Relaxed structures from a DFT study of NO adsorbed on Al/Rh-terminated RhAl(110)

They can include metastable forms and reference structures, such as a clean host or a free molecule. Learned potentials proposed many of the starting structures, and made any amorphous part.

A slab (Al32NORh32), relaxed in rev-vdW-DF2 with the first 32 atoms held:
66
Lattice="10.3569 0 0 -3.4523 9.7646 0 0 0 22.5" pbc="T T F"
Rh 0.863 1.221 6
Al 3.452 1.221 6
Rh 6.042 1.221 6
Al 8.631 1.221 6
Al 0 3.662 6
Rh 2.589 3.662 6
Al 5.178 3.662 6
Rh 7.768 3.662 6
Rh -0.863 6.103 6
Al 1.726 6.103 6
Rh 4.315 6.103 6
Al 6.905 6.103 6
Al -1.726 8.544 6
Rh 0.863 8.544 6
Al 3.452 8.544 6
Rh 6.042 8.544 6
Al 0 0 8.114
Rh 2.589 0 8.114
Al 5.178 0 8.114
Rh 7.768 0 8.114
Rh -0.863 2.441 8.114
Al 1.726 2.441 8.114
Rh 4.315 2.441 8.114
Al 6.905 2.441 8.114
Al -1.726 4.882 8.114
Rh 0.863 4.882 8.114
Al 3.452 4.882 8.114
Rh 6.042 4.882 8.114
Rh -2.589 7.324 8.114
Al 0 7.324 8.114
Rh 2.589 7.324 8.114
Al 5.179 7.324 8.114
Rh 0.882 1.224 10.224
Al 3.456 1.217 10.233
Rh 6.041 1.227 10.197
Al 8.633 1.221 10.232
Rh 2.59 3.64 10.223
Al -0.016 3.673 10.237
Al 5.173 3.661 10.244
Rh 7.755 3.667 10.182
Rh -0.874 6.11 10.182
Al 1.726 6.099 10.232
Rh 4.319 6.095 10.182
Al -1.727 8.549 10.246
Rh 0.855 8.54 10.196
Al 3.464 8.535 10.241
Rh 6.049 8.542 10.182
Al 6.903 6.103 10.25
Rh 9.455 2.448 12.235
Rh 0.845 4.918 12.236
Rh 2.61 7.292 12.243
Rh 4.352 9.756 12.244
Rh 2.711 0.014 12.319
Rh 4.343 2.325 12.316
Rh 6.026 4.858 12.254
Rh -2.571 7.346 12.254
Al 0.015 0.008 12.423
Al 3.449 4.865 12.422
Al 8.621 4.89 12.441
Al 5.193 7.314 12.442
Al 1.841 9.683 12.401
Al 6.916 2.435 12.47
Al 1.567 2.555 12.478
Al 0.01 7.315 12.47
N 2.836 1.655 13.649
O 3.177 1.417 14.805

A slab (Al32NORh32), relaxed in rev-vdW-DF2 with the first 32 atoms held:
66
Lattice="10.3569 0 0 -3.4523 9.7646 0 0 0 22.5" pbc="T T F"
Rh 0.863 1.221 6
Al 3.452 1.221 6
Rh 6.042 1.221 6
Al 8.631 1.221 6
Al 0 3.662 6
Rh 2.589 3.662 6
Al 5.178 3.662 6
Rh 7.768 3.662 6
Rh -0.863 6.103 6
Al 1.726 6.103 6
Rh 4.315 6.103 6
Al 6.905 6.103 6
Al -1.726 8.544 6
Rh 0.863 8.544 6
Al 3.452 8.544 6
Rh 6.042 8.544 6
Al 0 0 8.114
Rh 2.589 0 8.114
Al 5.178 0 8.114
Rh 7.768 0 8.114
Rh -0.863 2.441 8.114
Al 1.726 2.441 8.114
Rh 4.315 2.441 8.114
Al 6.905 2.441 8.114
Al -1.726 4.882 8.114
Rh 0.863 4.882 8.114
Al 3.452 4.882 8.114
Rh 6.042 4.882 8.114
Rh -2.589 7.324 8.114
Al 0 7.324 8.114
Rh 2.589 7.324 8.114
Al 5.179 7.324 8.114
Rh 0.858 1.222 10.174
Rh 6.053 1.212 10.227
Al 0.008 3.673 10.229
Rh 2.607 3.655 10.196
Rh 7.761 3.669 10.194
Rh -0.866 6.105 10.182
Al 1.72 6.095 10.231
Rh 4.312 6.106 10.183
Al 6.904 6.117 10.227
Al -1.742 8.535 10.227
Rh 0.858 8.546 10.194
Rh 6.008 8.563 10.196
Al 3.459 1.22 10.251
Al 8.624 1.224 10.254
Al 5.172 3.653 10.28
Al 3.446 8.539 10.255
Rh -0.817 2.465 12.22
Rh 0.865 4.885 12.243
Rh 6.036 4.961 12.244
Rh 2.56 7.277 12.241
Rh 7.746 7.333 12.237
Rh -0.926 9.75 12.214
Rh 7.737 0.019 12.314
Rh 4.21 2.444 12.294
Al 1.707 2.458 12.44
Al 6.972 2.682 12.444
Al 3.446 4.87 12.447
Al 5.163 7.369 12.436
Al 6.882 9.752 12.412
Al -1.698 4.937 12.464
Al -0.045 7.292 12.46
Al 1.634 9.611 12.451
N 6.727 1.206 13.568
O 5.286 1.057 13.797

A slab (Al32NORh32), relaxed in rev-vdW-DF2 with the first 32 atoms held:
66
Lattice="10.3569 0 0 -3.4523 9.7646 0 0 0 22.5" pbc="T T F"
Rh 0.863 1.221 6
Al 3.452 1.221 6
Rh 6.042 1.221 6
Al 8.631 1.221 6
Al 0 3.662 6
Rh 2.589 3.662 6
Al 5.178 3.662 6
Rh 7.768 3.662 6
Rh -0.863 6.103 6
Al 1.726 6.103 6
Rh 4.315 6.103 6
Al 6.905 6.103 6
Al -1.726 8.544 6
Rh 0.863 8.544 6
Al 3.452 8.544 6
Rh 6.042 8.544 6
Al 0 0 8.114
Rh 2.589 0 8.114
Al 5.178 0 8.114
Rh 7.768 0 8.114
Rh -0.863 2.441 8.114
Al 1.726 2.441 8.114
Rh 4.315 2.441 8.114
Al 6.905 2.441 8.114
Al -1.726 4.882 8.114
Rh 0.863 4.882 8.114
Al 3.452 4.882 8.114
Rh 6.042 4.882 8.114
Rh -2.589 7.324 8.114
Al 0 7.324 8.114
Rh 2.589 7.324 8.114
Al 5.179 7.324 8.114
Rh 0.852 1.227 10.182
Al 3.437 1.232 10.238
Rh 6.044 1.201 10.223
Al 8.625 1.22 10.245
Rh 2.579 3.67 10.182
Al 5.178 3.659 10.232
Rh 7.772 3.655 10.182
Rh -0.855 6.102 10.182
Al 1.725 6.107 10.245
Rh 4.308 6.1 10.196
Al 6.916 6.095 10.241
Al -1.722 8.546 10.232
Rh 0.883 8.549 10.224
Al 3.456 8.541 10.233
Rh 6.042 8.552 10.197
Al -0.001 3.663 10.25
Rh 2.551 0.007 12.236
Rh 4.297 2.477 12.235
Rh 6.062 4.851 12.243
Rh -2.553 7.315 12.244
Rh 9.479 2.417 12.253
Rh 0.881 4.905 12.254
Rh 2.712 7.336 12.317
Rh 4.343 9.648 12.317
Al 1.716 2.449 12.44
Al 6.902 2.424 12.423
Al -1.712 4.873 12.442
Al 5.294 7.242 12.401
Al 0.016 7.332 12.423
Al 5.02 0.113 12.482
Al 3.463 4.874 12.472
Al -3.44 9.758 12.469
N 2.833 8.973 13.648
O 3.177 8.737 14.804

A slab (Al32NORh32), relaxed in rev-vdW-DF2 with the first 32 atoms held:
66
Lattice="10.3569 0 0 -3.4523 9.7646 0 0 0 22.5" pbc="T T F"
Rh 0.863 1.221 6
Al 3.452 1.221 6
Rh 6.042 1.221 6
Al 8.631 1.221 6
Al 0 3.662 6
Rh 2.589 3.662 6
Al 5.178 3.662 6
Rh 7.768 3.662 6
Rh -0.863 6.103 6
Al 1.726 6.103 6
Rh 4.315 6.103 6
Al 6.905 6.103 6
Al -1.726 8.544 6
Rh 0.863 8.544 6
Al 3.452 8.544 6
Rh 6.042 8.544 6
Al 0 0 8.114
Rh 2.589 0 8.114
Al 5.178 0 8.114
Rh 7.768 0 8.114
Rh -0.863 2.441 8.114
Al 1.726 2.441 8.114
Rh 4.315 2.441 8.114
Al 6.905 2.441 8.114
Al -1.726 4.882 8.114
Rh 0.863 4.882 8.114
Al 3.452 4.882 8.114
Rh 6.042 4.882 8.114
Rh -2.589 7.324 8.114
Al 0 7.324 8.114
Rh 2.589 7.324 8.114
Al 5.179 7.324 8.114
Rh 0.865 1.219 10.182
Al 3.449 1.216 10.247
Rh 6.04 1.219 10.182
Al 8.634 1.223 10.24
Al -0.001 3.658 10.24
Rh 2.588 3.66 10.182
Rh 7.712 3.701 10.236
Rh -0.862 6.104 10.182
Al 1.728 6.107 10.24
Rh 4.371 6.064 10.236
Al -1.723 8.549 10.247
Rh 0.861 8.545 10.182
Al 3.449 8.541 10.24
Rh 6.043 8.545 10.182
Al 5.168 3.647 10.253
Al 6.915 6.118 10.253
Rh 7.768 0 12.247
Rh 4.315 2.441 12.249
Rh 9.49 2.444 12.238
Rh 0.863 4.882 12.247
Rh -2.589 7.323 12.248
Rh 2.593 7.321 12.238
Rh 2.589 0 12.258
Al 6.926 2.372 12.39
Al -1.654 4.885 12.39
Al 3.38 4.879 12.39
Al 5.157 7.392 12.39
Al 0.005 0.017 12.456
Al 1.712 2.431 12.456
Al 0.014 7.334 12.456
Al 1.721 9.748 12.456
Rh 6.042 4.882 12.555
N 6.043 4.881 14.357
O 6.044 4.88 15.518

A slab (Al32NORh32), relaxed in rev-vdW-DF2 with the first 32 atoms held:
66
Lattice="10.3569 0 0 -3.4523 9.7646 0 0 0 22.5" pbc="T T F"
Rh 0.863 1.221 6
Al 3.452 1.221 6
Rh 6.042 1.221 6
Al 8.631 1.221 6
Al 0 3.662 6
Rh 2.589 3.662 6
Al 5.178 3.662 6
Rh 7.768 3.662 6
Rh -0.863 6.103 6
Al 1.726 6.103 6
Rh 4.315 6.103 6
Al 6.905 6.103 6
Al -1.726 8.544 6
Rh 0.863 8.544 6
Al 3.452 8.544 6
Rh 6.042 8.544 6
Al 0 0 8.114
Rh 2.589 0 8.114
Al 5.178 0 8.114
Rh 7.768 0 8.114
Rh -0.863 2.441 8.114
Al 1.726 2.441 8.114
Rh 4.315 2.441 8.114
Al 6.905 2.441 8.114
Al -1.726 4.882 8.114
Rh 0.863 4.882 8.114
Al 3.452 4.882 8.114
Rh 6.042 4.882 8.114
Rh -2.589 7.324 8.114
Al 0 7.324 8.114
Rh 2.589 7.324 8.114
Al 5.179 7.324 8.114
Rh 0.843 1.237 10.201
Al 3.452 1.22 10.234
Rh 6.06 1.201 10.201
Al 8.631 1.22 10.238
Rh 7.79 3.649 10.2
Rh 2.576 3.665 10.186
Al 5.162 3.672 10.239
Rh -0.856 6.092 10.185
Rh 4.307 6.112 10.186
Al 6.904 6.102 10.234
Al -1.711 8.532 10.239
Rh 0.875 8.539 10.186
Rh 6.018 8.555 10.201
Al 0.005 3.67 10.257
Al 1.726 6.102 10.257
Al 3.447 8.535 10.257
Rh 2.629 0.001 12.239
Rh 4.276 2.441 12.239
Rh 6.03 4.919 12.239
Rh -2.576 7.286 12.239
Al 6.765 2.539 12.349
Rh 0.848 4.861 12.268
Rh 2.604 7.344 12.267
Al -3.313 9.665 12.349
Rh 7.84 0.099 12.378
Rh 9.422 2.34 12.38
Al 3.451 4.884 12.432
Al 0.001 7.323 12.432
Al 5.203 0.014 12.476
Al 1.699 2.428 12.476
Al 8.627 4.853 12.476
Al 5.184 7.351 12.478
N 8.627 1.222 13.872
O 8.622 1.224 15.063
